Tetragonal Tl2NbBr4I2 from first principles

This crystal was modelled from Rb2NbBr4I2 (Fmmm; itself a constructed crystal) by replacing Rb by Tl.

The geometry is from r2SCAN (VASP, 450 eV cutoff) under symmetry constraints. Values from PBEsol (VASP) and the machine-learned potential PET-OMat-S follow a separate relaxation.

Computing times, on virtual CPUs of a shared Intel Xeon server
Method | k-points | One run
r2SCAN (VASP) | 5×5×5 | not given
r2SCAN (GPAW) | 5×5×5 | 3 min on 6 CPUs
PBEsol (VASP) | 5×5×5 | not given
MS2 (VASP) | 5×5×5 | not given
PET-OMat-S | n/a | under 1 s on 1 CPU
PBEsol+DMFT (w2dynamics) | 6×6×6 | not given
One run is the wall time to compute the 9-atom cell from scratch, at fixed geometry with those k-points, plus any analysis of its bands, orbitals and charges, which differs between methods. DMFT's k-points and times are for primitive cells, which can have fewer atoms, and one run covers its bands and all the iterations of its loop.

A machine-learned potential finds that this structure, once disturbed, distorts and gains at least 21 meV per atom. The formation energy's elemental references include the Br2 molecule and the I2 molecule. The density of states is a broadened average over interpolated bands, and can be 20% or more from the value at the Fermi level itself.

The crystal is tetragonal (I4/mmm). Its primitive cell in JSON:
{"lattice_angstrom": [[0.0, 5.2283, 5.6579], [5.2283, 0.0, 5.6579], [5.2283, 5.2283, 0.0]], "species": ["Br", "Br", "Br", "Br", "Tl", "Tl", "Nb", "I", "I"], "fractional": [[0.7558, 0.2442, 0.2442], [0.2442, 0.7558, 0.7558], [0.2442, 0.7558, 0.2442], [0.7558, 0.2442, 0.7558], [0.25, 0.25, 0.25], [0.75, 0.75, 0.75], [0.0, 0.0, 0.0], [0.2482, 0.2482, 0.7518], [0.7518, 0.7518, 0.2482]]}

At 0 K, PET-OMat-S finds it unstable, with imaginary vibration at the zone centre (down to 36i cm⁻¹).

Property | Method and value
Formation energy (eV/atom) | r2SCAN gives −1.019, PBEsol gives −0.880, PET-OMat-S gives −0.902
Volume per atom (Å³) | r2SCAN gives 34.37, PBEsol gives 32.02, PET-OMat-S gives 36.50
Density of states at E_F (states/eV per atom) | r2SCAN gives 0.94, PBEsol gives 0.85

It has no band gap in r2SCAN, and the states at the Fermi level are mainly Nb d. The hybrid HSE06 in the program VASP has no result, as it failed a test of convergence. Dynamical mean-field theory (PBEsol+DMFT in w2dynamics; U = 3.1 eV and J = 0.48 eV on Nb d; a static U of 3 eV on Br p and 3 eV on I p) describes the paramagnet at 600 K. Such results depend on U and J, and some true Mott insulators stay metals. The paramagnet is a bad metal, in which d electrons of Nb scatter too strongly to form quasiparticles, so it has no mass enhancement. It has unscreened d moments of up to 0.9 μB.